Relaxed structures from a DFT study of these cases:
- Hf on Ga's site near the interface of amorphous HfO2 on amorphous InGa3Zn2O8
- Hf on Ga's site with added H near the interface of amorphous HfO2 on amorphous InGa3Zn2O8

They can include metastable forms and reference structures, such as a clean host or a free molecule. Learned potentials proposed many of the starting structures, and made any amorphous part.

A periodic cell (Ga29Hf41In10O160Zn20, charge +1), relaxed in r2SCAN:
260
Lattice="11 0 0 0 11 0 0 0 25.96" pbc="T T T"
O 6.317 8.365 0.002
Ga 0.878 4.851 0.182
O 0.632 1.325 0.37
Ga 1.825 9.35 0.543
O 4.532 5.737 0.717
O 4.298 10.977 0.658
O 0.566 8.029 0.798
O 10.278 5.838 0.949
O 3.467 8.448 0.904
Zn 4.776 1.882 0.974
In 9.747 2.427 1.091
O 7.7 9.949 1.329
Zn 7.292 0.845 1.722
O 1.84 5.496 1.677
O 7.201 5.859 1.705
Zn 7.1 7.963 1.793
In 9.78 9.802 1.855
O 1.026 10.344 1.935
Zn 5.726 4.564 2.042
Ga 1.405 1.275 2.116
O 6.23 2.609 2.139
Ga 4.513 9.757 2.086
O 3.159 2.007 2.162
Ga 0.517 6.767 2.266
O 0.6 3.014 2.394
In 3.481 6.75 2.44
O 9.052 7.776 2.368
O 9.345 0.852 2.487
Ga 8.913 5.611 2.533
O 8.927 3.721 2.56
Zn 2.621 3.822 2.677
O 5.253 8.062 2.846
O 5.785 0.037 2.982
O 1.721 7.842 3.158
O 4.254 4.858 3.338
O 3.348 10.152 3.468
Zn 7.556 2.899 3.609
O 10.607 5.791 3.569
Zn 4.076 0.996 3.676
Ga 1.51 9.651 3.725
Ga 0.165 4.056 3.89
O 10.302 9.623 4.031
O 1.17 0.737 4.056
O 8.191 6.03 4.305
In 10.088 0.785 4.522
In 9.083 7.913 4.548
Ga 6.762 10.631 4.468
O 1.904 4.265 4.571
Ga 5.489 7.841 4.689
O 7.122 8.867 4.706
O 3.521 6.859 4.833
O 8.039 0.936 4.971
O 10.262 2.955 5.062
O 6.673 3.549 5.131
Ga 3.514 4.999 5.113
O 3.706 1.984 5.223
Ga 7.272 5.183 5.611
O 1.61 9.289 5.584
O 5.921 6.411 5.729
O 5.848 0.26 5.945
In 1.917 1.28 5.966
Ga 2.786 8.01 6.041
Zn 5.131 2.833 6.132
O 4.582 8.693 6.295
O 9.735 7.846 6.548
O 10.848 0.329 6.591
Zn 10.992 9.3 6.662
Ga 7.441 1.072 6.782
Ga 10.452 3.371 6.839
O 4.101 4.452 6.788
Ga 4.719 10.384 7.075
O 2.998 0.008 7.35
O 1.133 2.716 7.287
O 7.964 5.196 7.348
O 10.527 5.12 7.377
Zn 5.67 7.282 7.385
O 6.343 2.313 7.597
O 9.126 2.307 7.632
O 2.071 7.374 7.624
Ga 9.148 6.603 7.8
O 8.317 10.734 7.795
Zn 1.166 5.704 7.893
Ga 9.923 0.602 8.226
O 7.369 7.656 8.3
O 5.776 10.443 8.559
In 7.719 3.59 8.731
Ga 4.281 4.575 8.671
O 0.347 9.725 8.664
O 4.537 6.626 8.805
Ga 2.164 10.204 8.804
Zn 1.888 2.332 8.936
Ga 7.401 9.442 8.893
Zn 5.508 1.466 9.205
O 3.821 2.786 9.187
O 2.464 5.316 9.344
Ga 2.856 7.341 9.383
O 3.502 9.117 9.444
O 10.024 6.876 9.504
O 5.998 4.601 9.555
O 2.043 0.579 9.97
Ga 10.66 8.63 10.049
O 9.949 0.955 10.065
O 7.207 2.011 10.121
In 6.236 6.649 10.122
O 8.86 9.373 10.21
O 6.327 8.869 10.499
O 8.835 4.175 10.551
O 1.412 7.784 10.559
O 1.2 2.835 10.715
Ga 4.745 9.843 10.701
O 4.905 0.646 10.847
Ga 1.933 4.524 10.928
Ga 8.334 0.868 11.015
Zn 0.551 0.349 11.124
In 3.349 1.893 11.251
O 7.889 6.91 11.323
Hf 9.534 5.888 11.352
Zn 7.263 3.416 11.626
O 0.405 5.108 11.62
Ga 7.806 8.846 11.742
O 3.425 3.945 11.801
O 4.984 6.655 11.798
O 0.063 9.518 11.841
In 10.379 2.981 12.117
O 7.627 10.696 12.27
O 4.324 9.23 12.368
O 8.42 2.041 12.526
Ga 4.643 5.063 12.509
Ga 1.165 8.013 12.456
O 0.039 1.121 12.827
O 6.119 4.058 12.932
O 10.445 7.141 12.892
O 2.87 0.876 12.955
O 2.153 6.443 12.992
Zn 5.613 7.981 13.157
O 9.503 4.628 13.261
Zn 10.246 10.358 13.433
O 7.519 8.274 13.477
O 0.929 3.421 13.717
Zn 3.451 10.13 13.711
Hf 0.493 5.393 13.776
Hf 7.402 0.836 14.088
O 1.937 8.657 14.161
Hf 1.597 1.572 14.303
O 4.306 5.348 14.358
Zn 8.761 7.238 14.52
O 5.784 2.057 14.754
Hf 3.145 7.004 14.767
O 8.846 10.691 14.799
Hf 5.669 4.053 15.024
O 4.862 8.069 14.956
O 0.414 10.759 14.991
O 8.617 2.252 15.238
O 6.031 10.642 15.237
O 7.29 5.138 15.429
O 1.735 5.624 15.404
O 10.145 5.97 15.374
O 3.107 2.529 15.483
O 3.066 10.797 15.488
Hf 9.078 4.211 15.686
Hf 4.596 1.017 16.122
O 0.586 1.919 16.056
Hf 9.906 0.865 16.16
O 7.913 7.801 16.215
Hf 1.421 9.496 16.233
Hf 6.166 8.898 16.405
O 2.614 7.755 16.636
O 10.908 8.08 16.692
O 10.936 4.123 16.915
O 5.44 4.01 17.016
Hf 0.666 6.195 17.036
Hf 1.889 3.035 17.171
O 5.432 7.242 17.52
O 10.217 10.392 17.522
O 5.963 1.261 17.603
O 8.454 4.363 17.554
Hf 6.818 5.717 17.773
Hf 9.112 8.514 17.766
O 7.511 9.778 17.845
O 9.469 1.832 17.918
O 3.507 1.906 17.897
O 4.928 9.782 17.855
O 2.149 10.155 17.918
O 2.143 4.893 18.025
Hf 3.644 8.166 18.447
O 1.058 1.944 18.691
O 8.198 6.891 18.713
Hf 5.306 2.897 18.797
Hf 10.076 3.667 18.838
O 10.718 5.792 18.832
O 1.629 7.588 19.014
Hf 6.404 10.987 19.215
Hf 10.054 0.443 19.302
Hf 2.667 0.565 19.349
O 6.038 4.861 19.369
O 10.109 8.466 19.554
O 3.818 6.53 19.674
O 6.929 2.141 19.794
Hf 1.762 5.696 19.923
O 4.643 0.962 19.986
O 8.805 4.526 20.13
O 3.273 9.482 20.098
O 8.344 10.827 20.128
O 0.773 10.835 20.194
O 0.656 4.004 20.342
O 4.206 3.466 20.417
Hf 9.45 6.484 20.425
O 9.834 2.124 20.48
Hf 0.936 8.813 20.546
O 6.144 9.749 20.911
O 2.379 1.654 21.163
Hf 4.743 5.352 21.151
Hf 7.681 3.254 21.301
O 0.39 6.814 21.262
O 8.085 7.686 21.332
Hf 0.567 2.357 21.514
O 2.657 5.602 21.733
Hf 8.096 9.629 21.821
O 6.645 4.896 21.933
Hf 4.376 9.06 21.862
O 10.267 9.508 21.928
Hf 4.239 2.034 22.004
O 5.31 7.188 22.013
O 2.288 8.445 22.139
O 9.127 5.63 22.395
O 6.259 2.146 22.496
O 4.244 10.977 22.516
O 4.258 3.989 22.887
Hf 7.243 6.654 22.923
O 8.723 2.804 22.976
O 0.486 3.498 23.134
Hf 1.64 6.766 23.075
O 0.429 0.951 23.216
O 7.215 8.692 23.495
O 8.667 10.764 23.499
Hf 10.663 10.174 23.747
Hf 9.65 4.403 23.899
O 0.32 8.213 23.945
O 3.184 1.727 24.023
O 4.29 8.93 24.01
Hf 7.124 2.189 24.41
O 3.118 6.364 24.392
O 0.326 5.799 24.509
O 5.816 5.957 24.453
Hf 3.933 10.87 24.554
O 6.079 0.305 24.687
Hf 1.275 2.183 24.654
O 8.53 6.503 24.674
Hf 4.152 4.475 24.779
O 1.929 10.297 24.948
O 8.032 3.915 25.088
Hf 7.501 9.951 25.158
Hf 4.654 7.456 25.341
O 5.43 2.998 25.399
Hf 10.203 7.366 25.388
O 10.684 3.497 25.531
O 2.339 3.827 25.468
O 9.605 9.406 25.516
Zn 7.218 5.492 25.803
O 8.219 1.264 25.896

A periodic cell (Ga29Hf41In10O160Zn20, charge +1), relaxed in r2SCAN:
260
Lattice="11 0 0 0 11 0 0 0 25.96" pbc="T T T"
O 6.291 8.406 0.009
Ga 0.87 4.875 0.18
O 0.631 1.35 0.375
Ga 1.815 9.376 0.545
O 4.521 5.762 0.727
O 4.284 10.996 0.661
O 0.533 8.075 0.824
O 3.449 8.469 0.91
Zn 4.767 1.9 0.967
O 10.274 5.858 0.95
In 9.75 2.442 1.092
O 7.7 9.974 1.329
Zn 7.288 0.864 1.722
O 1.832 5.517 1.677
O 7.19 5.873 1.704
Zn 7.085 7.981 1.784
In 9.786 9.823 1.841
O 1.037 10.375 1.941
Zn 5.71 4.585 2.032
Ga 1.409 1.295 2.123
O 6.222 2.626 2.126
Ga 4.504 9.774 2.089
O 3.16 2.029 2.167
Ga 0.516 6.788 2.27
O 9.036 7.793 2.346
O 0.599 3.032 2.401
In 3.477 6.764 2.45
O 9.341 0.872 2.488
Ga 8.908 5.626 2.517
O 8.923 3.738 2.55
Zn 2.617 3.843 2.682
O 5.241 8.076 2.853
O 5.784 0.055 2.986
O 1.722 7.858 3.166
O 4.251 4.868 3.345
O 3.349 10.171 3.479
Zn 7.539 2.932 3.584
O 10.6 5.811 3.567
Zn 4.079 1.016 3.677
Ga 1.51 9.666 3.731
Ga 0.165 4.078 3.895
O 10.314 9.639 4.014
O 1.175 0.752 4.067
O 8.182 6.039 4.289
In 10.09 0.805 4.517
In 9.072 7.932 4.504
Ga 6.76 10.63 4.465
O 1.903 4.282 4.578
Ga 5.478 7.84 4.699
O 7.111 8.864 4.701
O 3.517 6.863 4.839
O 8.049 0.906 4.996
O 10.257 2.973 5.061
O 6.657 3.543 5.115
Ga 3.519 5.001 5.127
O 3.716 1.99 5.235
Ga 7.26 5.178 5.581
O 1.619 9.293 5.595
O 5.916 6.404 5.731
O 5.857 0.228 5.965
In 1.933 1.27 5.975
Ga 2.778 7.999 6.059
Zn 5.133 2.836 6.157
O 4.582 8.668 6.324
O 9.735 7.875 6.483
O 10.846 0.347 6.591
Zn 10.983 9.328 6.64
Ga 7.442 1.026 6.795
Ga 10.479 3.374 6.834
O 4.099 4.458 6.811
Ga 4.738 10.354 7.098
O 1.162 2.725 7.287
O 7.976 5.185 7.311
O 10.545 5.126 7.369
Zn 5.67 7.245 7.405
O 3.023 10.995 7.354
O 6.371 2.298 7.588
O 2.084 7.334 7.637
O 9.168 2.319 7.657
Ga 9.139 6.619 7.686
O 8.333 10.725 7.839
Zn 1.195 5.647 7.937
Ga 9.94 0.617 8.245
O 7.384 7.643 8.289
O 0.369 9.763 8.646
O 5.782 10.415 8.597
In 7.746 3.582 8.709
Ga 4.289 4.554 8.711
O 4.546 6.584 8.836
Ga 2.196 10.194 8.805
Zn 1.932 2.346 8.935
Ga 7.421 9.41 8.926
Zn 5.523 1.459 9.215
O 3.87 2.751 9.16
O 10.066 6.977 9.339
O 2.45 5.299 9.436
Ga 2.851 7.302 9.4
O 3.502 9.079 9.471
O 6.042 4.576 9.567
O 2.077 0.56 9.969
O 9.952 0.938 10.095
O 7.247 1.987 10.088
Ga 10.7 8.74 10.06
In 6.233 6.617 10.169
O 8.882 9.332 10.257
O 1.365 7.76 10.547
O 6.351 8.823 10.526
O 8.881 4.207 10.582
O 1.266 2.801 10.707
Ga 4.773 9.824 10.706
O 4.938 0.633 10.879
Ga 8.322 0.823 11.045
Ga 1.947 4.491 11.077
Hf 9.662 6.034 11.053
Zn 0.6 0.398 11.152
In 3.361 1.857 11.271
O 7.924 6.846 11.327
Zn 7.229 3.399 11.555
O 0.296 4.98 11.595
O 3.553 3.918 11.716
O 4.974 6.643 11.835
Ga 7.821 8.778 11.81
O 0.121 9.541 11.888
In 10.296 2.999 12.022
O 7.624 10.628 12.281
O 4.315 9.236 12.374
O 8.326 2.021 12.522
Ga 1.176 7.968 12.45
Ga 4.664 5.045 12.56
O 10.468 7.039 12.74
O 10.934 1.168 12.799
O 2.732 0.826 12.94
O 6.193 4.094 12.911
O 2.178 6.372 12.946
Zn 5.578 7.989 13.186
O 1.269 3.528 13.437
O 7.495 8.162 13.527
Zn 10.292 10.385 13.468
O 9.692 4.26 13.635
Zn 3.381 10.123 13.693
Hf 0.438 5.372 13.781
Hf 7.324 0.811 14.098
Hf 1.479 1.738 14.2
O 1.892 8.587 14.16
O 4.366 5.259 14.422
O 5.62 2.032 14.715
Zn 8.431 6.886 14.656
O 8.86 10.694 14.749
Hf 3.143 6.916 14.772
Hf 5.866 4.034 14.994
O 4.847 7.993 14.986
O 0.486 10.914 15.104
O 8.324 2.178 15.33
O 7.494 5.13 15.314
O 6.042 10.623 15.264
O 1.713 5.564 15.411
O 10.166 5.949 15.435
O 2.884 2.328 15.564
O 0.076 2.377 15.642
O 3.212 10.557 15.55
Hf 9.289 4.023 15.732
Hf 9.822 0.888 16.124
Hf 4.55 0.967 16.143
Hf 1.454 9.497 16.213
O 7.803 7.691 16.345
Hf 6.113 8.889 16.452
O 2.577 7.686 16.637
O 10.894 8.116 16.707
O 5.554 4.062 16.977
O 10.978 4.198 17.087
Hf 0.685 6.254 17.062
Hf 1.796 3.071 17.162
O 10.153 10.423 17.504
O 5.933 1.281 17.595
O 8.469 4.415 17.567
O 5.38 7.263 17.578
Hf 6.869 5.77 17.777
Hf 9.102 8.529 17.779
O 7.488 9.789 17.835
O 9.436 1.892 17.892
O 3.499 1.998 17.934
O 4.904 9.814 17.887
O 2.143 10.119 17.925
O 2.199 4.881 18.044
O 1.004 1.797 18.476
Hf 3.619 8.167 18.454
Hf 5.304 2.951 18.758
O 8.204 6.929 18.786
Hf 10.002 3.717 18.889
O 10.727 5.846 18.889
O 1.615 7.592 19.014
Hf 6.399 0.022 19.213
Hf 10.062 0.474 19.254
Hf 2.679 0.565 19.325
O 6.041 4.914 19.367
O 10.108 8.52 19.558
O 3.793 6.559 19.709
O 6.915 2.181 19.776
Hf 1.754 5.692 19.929
O 4.637 0.972 19.991
O 3.25 9.503 20.106
O 8.347 10.862 20.113
O 8.788 4.584 20.205
O 0.768 10.873 20.193
O 0.684 3.952 20.285
O 4.242 3.492 20.421
O 9.838 2.146 20.456
Hf 9.453 6.542 20.464
Hf 0.94 8.845 20.545
O 6.139 9.788 20.915
O 2.362 1.7 21.1
Hf 4.737 5.382 21.155
Hf 7.623 3.289 21.306
O 0.393 6.846 21.282
O 8.078 7.74 21.357
Hf 0.543 2.349 21.527
O 2.636 5.604 21.746
Hf 8.091 9.682 21.818
Hf 4.371 9.088 21.863
O 10.271 9.533 21.938
Hf 4.223 2.055 21.984
O 6.633 4.938 21.958
O 5.301 7.222 22.022
O 2.285 8.473 22.148
O 9.124 5.706 22.447
O 4.224 0.005 22.515
O 6.238 2.167 22.499
O 4.246 4.006 22.888
Hf 7.23 6.708 22.944
O 8.71 2.834 22.952
O 0.473 3.519 23.125
Hf 1.633 6.795 23.077
O 0.433 0.971 23.218
O 7.186 8.748 23.495
O 8.665 10.801 23.503
Hf 10.663 10.193 23.754
Hf 9.649 4.416 23.886
O 3.168 1.751 24.015
O 0.319 8.238 23.962
O 4.276 8.959 24.013
Hf 7.112 2.219 24.411
O 3.106 6.387 24.401
O 0.312 5.822 24.511
O 5.796 5.987 24.46
Hf 3.923 10.897 24.553
O 6.068 0.34 24.694
Hf 1.27 2.209 24.659
O 8.487 6.592 24.714
Hf 4.143 4.504 24.772
O 1.918 10.322 24.95
O 8.023 3.953 25.065
Hf 7.493 9.982 25.158
Hf 4.635 7.485 25.348
O 5.422 3.026 25.399
Hf 10.192 7.389 25.396
O 10.675 3.519 25.529
O 2.331 3.851 25.467
O 9.6 9.44 25.515
Zn 7.204 5.518 25.801
O 8.212 1.3 25.896

A periodic cell (Ga29Hf41In10O160Zn20, charge +1), relaxed in r2SCAN:
260
Lattice="11 0 0 0 11 0 0 0 25.96" pbc="T T T"
O 6.275 8.386 0.012
Ga 0.869 4.842 0.171
O 0.625 1.3 0.342
Ga 1.821 9.332 0.528
O 4.524 5.727 0.727
O 4.293 10.953 0.656
O 0.511 8.058 0.839
Zn 4.785 1.858 0.942
O 10.283 5.817 0.941
O 3.448 8.427 0.909
In 9.759 2.399 1.08
O 7.704 9.928 1.324
Zn 7.299 0.819 1.716
O 1.837 5.474 1.67
O 7.183 5.817 1.706
Zn 7.082 7.927 1.762
In 9.802 9.771 1.794
O 1.072 10.342 1.922
Zn 5.704 4.535 2.045
Ga 1.42 1.248 2.089
O 3.17 1.982 2.144
O 6.221 2.576 2.123
Ga 4.508 9.726 2.08
Ga 0.522 6.739 2.268
O 9.026 7.728 2.309
O 0.6 2.973 2.366
O 9.342 0.815 2.46
O 8.93 3.694 2.54
Ga 8.915 5.581 2.503
In 3.484 6.709 2.458
Zn 2.623 3.795 2.65
O 5.233 8.023 2.863
O 5.798 0.009 2.981
O 1.738 7.809 3.151
O 4.241 4.823 3.354
O 3.372 10.126 3.482
Zn 4.1 0.988 3.639
Zn 7.558 2.87 3.57
O 10.617 5.738 3.554
Ga 1.535 9.613 3.714
Ga 0.169 3.999 3.885
O 10.331 9.569 3.933
O 1.191 0.675 4.051
O 8.198 6.006 4.281
In 10.098 0.692 4.477
In 9.071 7.912 4.455
Ga 6.778 10.601 4.458
O 1.921 4.094 4.555
Ga 5.49 7.822 4.7
O 7.122 8.832 4.694
O 3.433 6.761 4.892
O 8.066 0.872 4.989
O 10.275 2.815 4.991
O 6.634 3.503 5.072
Ga 3.466 4.918 5.146
O 3.776 1.856 5.268
Ga 7.233 5.137 5.53
O 1.622 9.245 5.585
O 5.889 6.357 5.704
In 1.955 1.163 5.933
O 5.928 0.166 5.994
Ga 2.722 7.912 6.098
Zn 5.144 2.808 6.163
O 4.543 8.629 6.28
O 9.755 7.815 6.421
O 10.731 0.183 6.551
Zn 0.04 9.218 6.708
Ga 7.5 1.029 6.794
Ga 10.553 3.191 6.752
O 4.091 4.396 6.836
O 10.85 4.986 6.842
Ga 4.693 10.337 7.001
O 8.087 5.091 7.2
O 1.133 2.443 7.339
Ga 9.506 6.259 7.327
O 3.012 10.954 7.35
Zn 5.497 7.134 7.376
O 6.418 2.296 7.574
O 9.201 2.23 7.653
O 2.025 7.346 7.713
O 8.257 10.668 7.942
Ga 9.96 0.507 8.236
Zn 1.032 5.65 8.176
O 7.094 7.643 8.335
O 5.587 10.426 8.603
In 7.814 3.599 8.704
Ga 4.267 4.544 8.75
O 0.501 9.837 8.685
Ga 7.16 9.401 8.786
O 4.461 6.517 8.882
Ga 2.325 10.25 8.893
Zn 1.995 2.376 8.984
O 10.279 6.374 8.988
Zn 5.593 1.452 9.197
O 3.921 2.737 9.222
O 6.068 4.563 9.541
O 2.37 5.253 9.545
Ga 2.79 7.265 9.474
O 3.498 9.038 9.64
O 7.33 1.989 10.041
O 2.267 0.634 10.057
O 9.959 0.601 10.103
In 6.255 6.623 10.133
Ga 10.991 9.121 10.308
O 9.329 8.465 10.498
O 1.012 2.828 10.626
O 8.865 4.263 10.566
O 1.275 7.732 10.615
O 6.568 9.009 10.578
Ga 4.851 9.844 10.761
Hf 9.736 6.339 10.891
O 5.163 0.65 10.966
Ga 8.344 0.867 11.068
Zn 0.731 0.773 11.214
Ga 1.806 4.413 11.21
In 3.605 1.885 11.334
O 7.862 6.633 11.405
Zn 7.179 3.542 11.485
O 0.177 5.116 11.623
O 3.51 3.939 11.703
O 4.941 6.726 11.778
Ga 7.988 8.636 11.861
In 10.112 3.182 12.007
O 0.434 9.79 12.017
O 8.209 10.495 12.287
O 4.409 9.348 12.449
O 8.119 2.044 12.543
Ga 4.589 5.137 12.533
Ga 1.203 8.053 12.558
O 10.811 1.374 12.816
O 10.497 7.194 12.827
O 2.7 0.925 12.921
O 6.097 4.134 12.869
O 2.188 6.45 12.994
Zn 5.583 8.001 13.209
O 1.302 3.674 13.324
Zn 10.128 10.543 13.326
O 7.486 8.136 13.552
O 9.679 4.292 13.724
Zn 3.357 10.208 13.713
Hf 0.368 5.487 13.796
Hf 7.35 0.89 14.182
Hf 1.433 1.889 14.155
O 1.946 8.658 14.237
O 4.342 5.315 14.406
O 5.629 2.084 14.712
Zn 8.421 6.891 14.692
Hf 3.139 6.957 14.826
O 8.862 10.734 14.835
Hf 5.845 4.094 14.967
O 4.857 8.019 15.011
O 0.532 0.029 15.096
O 7.473 5.155 15.345
O 6.039 10.669 15.281
O 8.329 2.205 15.37
O 1.671 5.609 15.423
O 2.858 2.398 15.535
O 10.132 5.991 15.491
O 0.062 2.49 15.611
O 3.239 10.605 15.585
Hf 9.303 4.049 15.787
Hf 9.882 0.917 16.129
Hf 4.54 1.037 16.137
Hf 1.43 9.568 16.215
O 7.779 7.711 16.37
Hf 6.107 8.93 16.47
O 2.562 7.716 16.674
O 10.898 8.152 16.706
O 5.525 4.082 16.955
O 10.982 4.234 17.132
Hf 0.694 6.303 17.097
Hf 1.801 3.116 17.165
O 10.224 10.445 17.494
O 5.928 1.3 17.593
O 8.456 4.428 17.603
O 5.367 7.285 17.584
Hf 6.866 5.804 17.762
Hf 9.106 8.551 17.777
O 7.519 9.835 17.831
O 9.452 1.909 17.895
O 3.504 2.026 17.914
O 4.933 9.817 17.948
O 2.167 10.127 17.936
O 2.213 4.915 18.056
O 1.02 1.809 18.454
Hf 3.614 8.19 18.467
Hf 5.309 2.978 18.746
O 8.212 6.947 18.785
Hf 10.003 3.731 18.913
O 10.726 5.865 18.916
O 1.602 7.603 19.027
Hf 6.392 0.035 19.215
Hf 10.05 0.476 19.255
Hf 2.677 0.583 19.315
O 6.032 4.939 19.353
O 10.104 8.553 19.559
O 3.787 6.588 19.732
O 6.915 2.198 19.767
Hf 1.75 5.704 19.945
O 4.633 0.983 19.988
O 3.229 9.518 20.125
O 8.342 10.876 20.129
O 8.791 4.597 20.232
O 0.76 10.898 20.197
O 0.693 3.95 20.286
O 4.249 3.498 20.415
O 9.839 2.15 20.453
Hf 9.45 6.556 20.474
Hf 0.941 8.864 20.557
O 6.138 9.792 20.919
O 2.37 1.704 21.098
Hf 4.739 5.386 21.151
Hf 7.62 3.287 21.306
O 0.39 6.856 21.293
O 8.069 7.741 21.363
Hf 0.547 2.333 21.52
O 2.636 5.6 21.754
Hf 8.084 9.683 21.821
Hf 4.369 9.081 21.861
O 10.275 9.525 21.944
Hf 4.228 2.05 21.976
O 6.632 4.934 21.956
O 5.305 7.217 22.03
O 2.281 8.471 22.16
O 6.243 2.154 22.494
O 9.123 5.715 22.47
O 4.227 10.996 22.514
O 8.717 2.816 22.942
O 4.246 3.992 22.884
Hf 7.227 6.702 22.953
O 0.475 3.502 23.117
Hf 1.63 6.79 23.082
O 0.44 0.952 23.205
O 7.182 8.741 23.499
O 8.666 10.793 23.508
Hf 10.667 10.179 23.76
Hf 9.655 4.391 23.877
O 3.173 1.733 24.018
O 0.313 8.219 23.972
O 4.278 8.938 24.01
Hf 7.12 2.194 24.402
O 3.096 6.364 24.409
O 0.307 5.8 24.508
O 5.79 5.963 24.458
Hf 3.923 10.876 24.547
Hf 1.272 2.187 24.646
O 6.066 0.323 24.691
O 8.463 6.595 24.739
Hf 4.143 4.478 24.771
O 1.923 10.284 24.936
O 8.029 3.93 25.055
Hf 7.489 9.963 25.159
Hf 4.627 7.459 25.343
O 5.431 3.004 25.391
Hf 10.184 7.357 25.396
O 10.676 3.487 25.518
O 2.331 3.824 25.464
O 9.598 9.419 25.51
Zn 7.191 5.48 25.8
O 8.211 1.269 25.89
